Relaxed structures: Fm-3m BaS(100) on P3121 Te(10-10)

4 cells of BaS(100) on 3 of Te(10-10), with [011] along [1-210]; the film is strained by −1.1% and −1.2% in the plane and +0.7% along its normal. The learned potential PET-MAD placed the film on the substrate, for up to three pairs of terminations. DFT then relaxed up to 6 Å on each side of the interface, with the rest of the substrate held and the rest of the film rigid, and the same atoms of each slab alone.

The interface (24 Ba, 24 S and 54 Te atoms), relaxed in r2SCAN+rVV10:
102
Lattice="4.4666 0 0 0 17.851 0 0 0 53.76" pbc="T T F"
Te 2.749 5.838 6.663
Te 2.749 11.788 6.663
Te 2.749 17.738 6.663
Te 1.069 1.902 7.576
Te 1.069 7.852 7.576
Te 1.069 13.802 7.576
Te 2.817 3.876 8.688
Te 2.817 9.826 8.688
Te 2.817 15.777 8.688
Te 0.573 5.936 10.583
Te 0.573 11.886 10.583
Te 0.573 17.837 10.583
Te 3.282 1.983 11.597
Te 3.282 7.934 11.597
Te 3.282 13.884 11.597
Te 0.592 3.967 12.623
Te 0.592 9.917 12.623
Te 0.592 15.868 12.623
Te 2.826 0 14.439
Te 2.826 5.95 14.439
Te 2.826 11.901 14.439
Te 1.048 1.983 15.465
Te 1.048 7.934 15.465
Te 1.048 13.884 15.465
Te 2.826 3.967 16.491
Te 2.826 9.917 16.491
Te 2.826 15.868 16.491
Te 0.592 0 18.307
Te 0.592 5.95 18.307
Te 0.592 11.901 18.307
Te 3.282 1.983 19.333
Te 3.282 7.934 19.333
Te 3.282 13.884 19.333
Te 0.592 3.967 20.359
Te 0.592 9.917 20.359
Te 0.592 15.868 20.359
Te 2.826 0 22.175
Te 2.826 5.95 22.175
Te 2.826 11.901 22.175
Te 1.048 1.983 23.201
Te 1.048 7.934 23.201
Te 1.048 13.884 23.201
Te 2.784 3.978 24.231
Te 2.82 9.933 24.219
Te 2.821 15.854 24.221
Te 0.579 11.868 26.033
Te 0.542 17.744 26.1
Te 0.59 6.013 26.17
Te 3.25 1.883 27.068
Te 3.217 13.729 27.125
Te 3.302 7.96 27.293
Te 0.386 3.966 28.114
Te 0.482 15.774 28.139
Te 0.486 10.057 28.308
Ba 2.98 11.922 30.949
Ba 2.932 2.925 31.043
Ba 2.986 7.343 31.05
Ba 2.926 16.402 31.047
S 0.711 0.748 31.127
S 0.722 14.098 31.052
S 0.771 5.207 31.191
S 0.753 9.59 31.167
S 2.953 2.954 34.241
S 2.959 7.428 34.238
S 2.957 11.88 34.173
Ba 0.72 14.113 34.23
S 2.953 16.333 34.23
Ba 0.716 0.727 34.258
Ba 0.723 5.179 34.286
Ba 0.724 9.653 34.282
S 0.722 0.723 37.46
Ba 2.956 2.955 37.46
S 0.722 5.186 37.46
Ba 2.956 7.417 37.46
S 0.722 9.649 37.46
Ba 2.956 11.88 37.46
S 0.722 14.111 37.46
Ba 2.956 16.343 37.46
Ba 0.722 0.723 40.675
S 2.956 2.955 40.675
Ba 0.722 5.186 40.675
S 2.956 7.417 40.675
Ba 0.722 9.649 40.675
S 2.956 11.88 40.675
Ba 0.722 14.111 40.675
S 2.956 16.343 40.675
S 0.725 0.729 43.903
Ba 2.96 2.959 43.894
S 0.725 5.192 43.903
Ba 2.96 7.422 43.894
S 0.725 9.655 43.903
Ba 2.96 11.884 43.894
S 0.725 14.118 43.903
Ba 2.96 16.347 43.894
S 2.959 2.957 47.041
S 2.959 7.42 47.041
S 2.959 11.882 47.041
S 2.959 16.345 47.041
Ba 0.726 0.724 47.053
Ba 0.726 5.186 47.053
Ba 0.726 9.649 47.053
Ba 0.726 14.112 47.053

The strained slab of Fm-3m BaS(100) alone (24 Ba and 24 S atoms), relaxed in r2SCAN+rVV10:
48
Lattice="4.4666 0 0 0 17.851 0 0 0 30.24" pbc="T T F"
S 0.702 0.718 7.147
Ba 2.936 2.947 7.135
S 0.702 5.181 7.147
Ba 2.936 7.41 7.135
S 0.702 9.644 7.147
Ba 2.936 11.873 7.135
S 0.702 14.106 7.147
Ba 2.936 16.336 7.135
Ba 0.699 0.718 10.293
S 2.932 2.952 10.284
Ba 0.699 5.181 10.293
S 2.932 7.414 10.284
Ba 0.699 9.643 10.293
S 2.932 11.877 10.284
Ba 0.699 14.106 10.293
S 2.932 16.34 10.284
S 0.698 0.715 13.511
Ba 2.932 2.947 13.511
S 0.698 5.178 13.511
Ba 2.932 7.409 13.511
S 0.698 9.641 13.511
Ba 2.932 11.872 13.511
S 0.698 14.104 13.511
Ba 2.932 16.335 13.511
Ba 0.698 0.715 16.727
S 2.932 2.947 16.727
Ba 0.698 5.178 16.727
S 2.932 7.409 16.727
Ba 0.698 9.641 16.727
S 2.932 11.872 16.727
Ba 0.698 14.104 16.727
S 2.932 16.335 16.727
Ba 2.936 2.951 19.946
Ba 2.936 7.414 19.946
Ba 2.936 11.877 19.946
Ba 2.936 16.339 19.946
S 0.701 0.721 19.955
S 0.701 5.184 19.955
S 0.701 9.647 19.955
S 0.701 14.11 19.955
Ba 0.702 0.716 23.105
S 2.935 2.949 23.092
Ba 0.702 5.179 23.105
S 2.935 7.412 23.092
Ba 0.702 9.641 23.105
S 2.935 11.874 23.092
Ba 0.702 14.104 23.105
S 2.935 16.337 23.092
